Relaxed point defects in SiO2 (Cm)

Each is one defect in a periodic cell, named by the atoms that it adds and removes. Nearby atoms may have rearranged, and its site needn't be the most stable one. Unless it was free, the lattice is the bulk crystal's, which may come from another functional.

Cr in place of one Si atom (CrO48Si23, charge -2, atomic moments summing to 3.3 μB), relaxed in r2SCAN:
72
Lattice="-10.4366 0 0.0175 -2.833 7.5412 -8.5922 -2.833 -7.5412 -8.5922" pbc="T T T"
O -5.323 -1.47 -15.477
Si -8.857 -1.657 -14.081
O -7.348 1.385 -14.092
Si -8.898 1.32 -13.989
Si -5.704 -1.543 -13.884
Cr -5.405 1.456 -13.906
O -7.3 -1.944 -13.823
O -9.396 -0.206 -13.63
O -4.885 -2.889 -13.423
O -9.713 -2.742 -13.238
O -5.328 -0.31 -12.998
O -14.293 2.257 -12.958
O -9.631 2.27 -12.86
Si -9.707 -3.876 -12.104
Si -4.449 -3.694 -12.124
Si -4.149 3.493 -12.071
Si -9.585 3.678 -12.084
O -13.549 -3.081 -11.423
O -8.143 3.875 -11.389
O -8.321 -3.895 -11.292
O -5.529 3.413 -11.179
O -5.664 -3.729 -11.07
O -10.964 -3.645 -11.133
O -13.389 3.75 -10.973
O -10.734 3.833 -10.954
Si -12.383 -3.491 -10.373
Si -6.878 3.737 -10.4
Si -7.063 -3.777 -10.296
Si -12.096 3.931 -10.074
O -12.781 -4.875 -9.692
O -6.749 5.133 -9.59
O -7.218 -2.381 -9.493
O -7.072 -5.039 -9.302
O -12.205 -2.286 -9.292
O -7.183 2.548 -9.327
O -12.21 5.358 -9.299
O -12.017 2.726 -8.98
O -13.093 -7.255 -8.82
O -9.673 -1.739 -8.762
O -4.323 5.776 -8.773
O -7.743 0.057 -8.701
O -11.512 0.145 -8.603
Si -5.906 6.045 -8.564
O -4.598 -5.489 -8.539
Si -8.096 -1.506 -8.487
Si -2.964 -5.684 -8.419
Si -11.217 -1.434 -8.361
O -9.579 1.926 -8.385
Si -2.804 6.279 -8.44
Si -6.122 -5.954 -8.35
Si -7.994 1.61 -8.321
Si -11.161 1.66 -8.15
O -2.345 -5.171 -7.077
O -6.354 5.642 -7.063
O -7.724 -1.961 -6.983
O -6.721 -5.81 -6.855
O -11.428 -1.79 -6.801
O -7.482 1.855 -6.8
O -11.517 1.823 -6.58
Si -7.921 -1.698 -5.402
Si -7.855 1.391 -5.291
Si -11.059 -1.655 -5.229
O -7.501 -0.167 -5.093
Si -11.027 1.419 -5.09
O -9.47 -1.924 -5.017
O -9.426 1.639 -5.029
O -11.374 -0.124 -4.794
O -6.961 -2.656 -4.561
O -1.466 -2.628 -4.315
O -6.994 2.217 -4.228
O -11.75 2.315 -3.982
O -3.436 0.047 -0.262

Cr in place of one Si atom (CrO48Si23, charge -1, atomic moments summing to 2.7 μB), loosely relaxed in r2SCAN:
72
Lattice="-10.4366 0 0.0175 -2.833 7.5412 -8.5922 -2.833 -7.5412 -8.5922" pbc="T T T"
Si -8.769 -1.679 -14.145
Si -5.658 -1.57 -14.08
Si -8.917 1.369 -14.033
Cr -5.501 1.588 -13.968
O -9.315 -0.199 -13.82
O -7.37 1.6 -13.827
O -7.223 -1.874 -13.715
O -5.159 -0.163 -13.541
O -4.759 -2.753 -13.427
O -9.676 -2.725 -13.313
O -14.445 2.432 -13.145
O -9.775 2.244 -12.955
Si -9.72 -3.803 -12.116
Si -4.449 -3.608 -12.105
Si -9.652 3.598 -12.092
Si -4.223 3.52 -12.04
O -8.22 3.692 -11.368
O -13.596 -3.017 -11.304
O -8.378 -3.735 -11.247
O -11.008 -3.528 -11.197
O -5.624 3.294 -11.228
O -5.731 -3.593 -11.14
O -10.802 3.638 -10.971
O -13.457 3.5 -10.949
Si -6.946 3.641 -10.39
Si -7.086 -3.713 -10.299
Si -12.366 -3.435 -10.335
Si -12.139 3.774 -10.097
O -12.681 -4.863 -9.676
O -6.802 5.066 -9.64
O -12.243 5.267 -9.478
O -7.048 -5.065 -9.42
O -7.195 -2.41 -9.349
O -7.157 2.497 -9.256
O -12.181 -2.308 -9.184
O -4.36 5.836 -9.112
O -12.065 2.679 -8.904
O -4.566 -5.653 -8.761
O -9.675 -1.741 -8.701
Si -5.911 6.002 -8.681
Si -2.95 -5.822 -8.594
O -7.728 0.03 -8.574
Si -13.276 6.186 -8.642
Si -6.119 -6 -8.486
O -9.589 1.904 -8.451
Si -8.105 -1.526 -8.372
O -11.534 0.122 -8.441
Si -8.013 1.588 -8.257
Si -11.204 -1.452 -8.238
Si -11.148 1.653 -8.086
O -2.448 -5.452 -7.133
O -6.1 5.556 -7.137
O -2.673 5.861 -7.098
O -6.543 -5.751 -6.951
O -7.811 -1.983 -6.856
O -11.386 -1.841 -6.676
O -7.595 1.882 -6.718
O -11.395 1.907 -6.511
Si -7.944 -1.667 -5.282
Si -7.856 1.403 -5.191
Si -11.072 -1.594 -5.1
O -7.458 -0.149 -5.019
Si -11.007 1.467 -5.006
O -9.487 -1.837 -4.83
O -9.41 1.612 -4.817
O -11.449 -0.059 -4.745
O -6.991 -2.655 -4.46
O -6.961 2.261 -4.177
O -1.484 -2.529 -4.137
O -1.319 2.405 -3.962
O -10.148 0.191 -0.383
O -3.559 -0.01 -0.286

Cr in place of one Si atom (CrO48Si23, charge +1, atomic moments summing to 0.9 μB), loosely relaxed in r2SCAN:
72
Lattice="-10.4366 0 0.0175 -2.833 7.5412 -8.5922 -2.833 -7.5412 -8.5922" pbc="T T T"
O -9.206 -0.007 -17.098
Si -5.543 -1.633 -14.006
Cr -5.489 1.548 -13.973
Si -8.656 -1.564 -13.864
Si -8.714 1.512 -13.855
O -5.042 -0.064 -13.733
O -9.098 -0.023 -13.637
O -7.072 -1.685 -13.527
O -7.09 1.678 -13.444
O -4.594 -2.561 -13.142
O -4.406 2.532 -13.135
O -9.485 -2.473 -12.859
O -9.505 2.444 -12.845
Si -9.71 -3.861 -12.067
Si -9.707 3.853 -12.067
Si -4.495 -3.747 -12.041
Si -4.452 3.777 -12.008
O -11.088 -3.721 -11.264
O -5.868 3.746 -11.291
O -5.87 -3.841 -11.235
O -11.071 3.737 -11.243
O -8.486 -4.144 -11.072
O -13.704 -3.393 -11.057
O -8.46 4.126 -11.101
O -13.681 3.451 -11.011
Si -7.137 -3.876 -10.255
Si -12.331 -3.637 -10.269
Si -7.117 3.85 -10.273
Si -12.296 3.69 -10.221
O -12.413 -5.059 -9.481
O -7.215 -2.463 -9.487
O -7.208 2.455 -9.482
O -12.379 5.112 -9.457
O -6.899 5.074 -9.253
O -6.971 -5.08 -9.191
O -12.157 -2.444 -9.209
O -12.142 2.48 -9.18
O -4.453 -5.775 -8.882
O -9.656 -1.76 -8.807
O -7.684 -0.002 -8.762
O -9.648 1.773 -8.79
O -4.412 5.795 -8.848
Si -2.889 -5.985 -8.59
Si -8.081 -1.541 -8.502
O -11.59 0.012 -8.461
Si -8.075 1.537 -8.489
Si -2.847 6.008 -8.511
Si -5.975 -5.998 -8.355
Si -5.945 5.986 -8.354
Si -11.181 -1.541 -8.315
Si -11.173 1.561 -8.292
O -2.657 -5.505 -7.004
O -7.766 -1.95 -6.973
O -7.749 1.937 -6.962
O -2.555 5.603 -6.975
O -6.037 -5.573 -6.788
O -11.327 -2.005 -6.77
O -6.074 5.549 -6.803
O -11.323 2.011 -6.748
Si -7.904 -1.546 -5.419
Si -7.897 1.528 -5.408
Si -11.002 -1.537 -5.261
O -7.462 -0.012 -5.205
Si -11.001 1.541 -5.237
O -11.417 -0.003 -5.046
O -9.437 -1.755 -4.935
O -9.429 1.729 -4.929
O -6.953 -2.497 -4.547
O -6.947 2.467 -4.525
O -1.438 -2.416 -4.246
O -1.418 2.402 -4.208
O -10.053 0.022 -0.103

Cr in place of one Si atom (CrO48Si23, charge -4, atomic moments summing to 3.3 μB), loosely relaxed in r2SCAN:
72
Lattice="-10.4366 0 0.0175 -2.833 7.5412 -8.5922 -2.833 -7.5412 -8.5922" pbc="T T T"
O -7.414 1.313 -14.086
Si -8.884 -1.66 -13.962
Si -8.965 1.311 -13.944
Cr -5.486 1.553 -13.894
Si -5.754 -1.51 -13.81
O -7.338 -1.865 -13.566
O -9.494 -0.205 -13.582
O -4.912 -2.833 -13.349
O -9.763 -2.746 -13.165
O -5.263 -0.231 -13.055
O -14.378 2.382 -12.98
O -9.651 2.283 -12.808
Si -9.719 -4.051 -12.192
Si -4.447 -3.735 -12.117
Si -4.193 3.609 -12.056
Si -9.583 3.725 -12.066
O -8.291 -4.03 -11.39
O -13.512 -3.137 -11.45
O -8.138 3.914 -11.381
O -10.913 -3.808 -11.098
O -5.548 3.51 -11.139
O -5.632 -3.793 -11.018
O -13.387 3.807 -10.993
O -10.745 3.924 -10.945
Si -12.335 -3.533 -10.391
Si -7.097 -3.821 -10.336
Si -6.932 3.654 -10.305
Si -12.106 3.948 -10.06
O -12.862 -4.854 -9.654
O -7.28 -2.424 -9.56
O -6.812 5.061 -9.467
O -7.126 -5.056 -9.287
O -12.131 -2.29 -9.347
O -7.235 2.435 -9.347
O -12.255 5.361 -9.24
O -12.048 2.72 -9.003
O -4.379 5.9 -8.875
O -7.648 0.049 -8.844
O -13.034 -7.232 -8.701
O -9.639 -1.754 -8.698
O -11.467 0.167 -8.667
O -9.558 2.074 -8.598
O -4.669 -5.619 -8.543
Si -8.045 -1.462 -8.505
Si -5.959 6.028 -8.523
Si -3.03 -5.667 -8.389
Si -11.181 -1.403 -8.376
Si -2.865 6.291 -8.414
Si -6.217 -5.994 -8.329
Si -11.064 1.689 -8.21
Si -8.018 1.52 -8.078
O -2.493 -5.055 -7.052
O -7.588 -1.964 -7.029
O -6.214 5.672 -6.972
O -7.005 2.162 -6.878
O -6.778 -5.813 -6.82
O -11.507 -1.74 -6.823
O -2.7 6.007 -6.847
O -11.441 1.838 -6.637
Si -7.93 1.37 -5.672
Si -7.889 -1.66 -5.46
Si -11.002 -1.609 -5.279
O -9.446 -2.048 -5.166
Si -10.896 1.499 -5.141
O -7.524 -0.163 -5.037
O -9.375 1.934 -4.919
O -11.173 -0.068 -4.824
O -6.96 -2.67 -4.596
O -7.006 2.133 -4.391
O -1.455 -2.504 -4.301
O -1.374 2.305 -4.079
O -3.616 0.007 -0.208

Cr in place of one Si atom (CrO48Si23, charge -3, atomic moments summing to 3.5 μB), loosely relaxed in r2SCAN:
72
Lattice="-10.4366 0 0.0175 -2.833 7.5412 -8.5922 -2.833 -7.5412 -8.5922" pbc="T T T"
Si -5.37 -1.614 -14.154
Cr -5.489 1.453 -14.041
Si -8.431 -1.39 -13.888
O -14.993 -0.296 -13.948
Si -8.584 1.74 -13.912
O -8.788 0.141 -13.552
O -7.189 2.4 -13.637
O -4.618 -2.904 -13.489
O -6.897 -1.702 -13.516
O -9.387 -2.39 -13.033
O -9.706 2.471 -12.969
O -4.597 2.038 -12.422
Si -4.449 -3.768 -12.156
Si -9.648 -3.719 -12.156
Si -9.749 3.792 -12.052
Si -4.511 3.49 -11.862
O -10.958 -3.487 -11.257
O -13.584 -3.23 -11.333
O -8.357 -3.996 -11.237
O -5.735 -3.63 -11.186
O -11.049 3.613 -11.122
O -8.481 4.025 -11.082
O -5.835 3.931 -11.032
O -13.693 3.506 -10.815
Si -12.314 -3.577 -10.39
Si -7.069 -3.757 -10.3
Si -7.163 3.854 -10.174
Si -12.289 3.682 -10.111
O -12.522 -5.073 -9.84
O -12.299 5.174 -9.486
O -7.259 -2.419 -9.421
O -6.975 -5.034 -9.321
O -7.282 2.472 -9.344
O -12.184 -2.484 -9.2
O -7.053 5.088 -9.109
O -4.47 5.774 -9.071
O -12.146 2.548 -8.958
O -4.48 -5.673 -8.948
O -7.821 0.008 -8.822
Si -2.872 -5.921 -8.696
O -9.69 -1.945 -8.65
Si -2.912 6.058 -8.659
O -11.577 -0.008 -8.648
O -9.703 1.929 -8.552
Si -5.941 6.058 -8.453
Si -5.983 -5.959 -8.444
Si -8.139 -1.523 -8.394
Si -8.145 1.526 -8.362
Si -11.228 -1.556 -8.273
Si -11.218 1.502 -8.15
O -2.406 -5.494 -7.275
O -2.754 5.58 -7.141
O -6.238 -5.662 -6.887
O -7.598 -1.873 -6.9
O -7.643 1.854 -6.857
O -5.907 5.829 -6.855
O -11.564 -1.88 -6.726
O -11.582 1.687 -6.575
Si -7.976 -1.544 -5.35
Si -7.995 1.504 -5.313
Si -11.069 -1.733 -5.185
Si -11.059 1.33 -5.076
O -9.484 -2.03 -5.004
O -7.598 -0.018 -4.923
O -9.52 1.834 -4.866
O -11.371 -0.212 -4.663
O -7.037 2.506 -4.471
O -7.022 -2.44 -4.403
O -1.437 -2.799 -4.321
O -1.462 2.222 -4.025
O -10.181 0.045 -0.404
O -3.549 0.04 -0.173
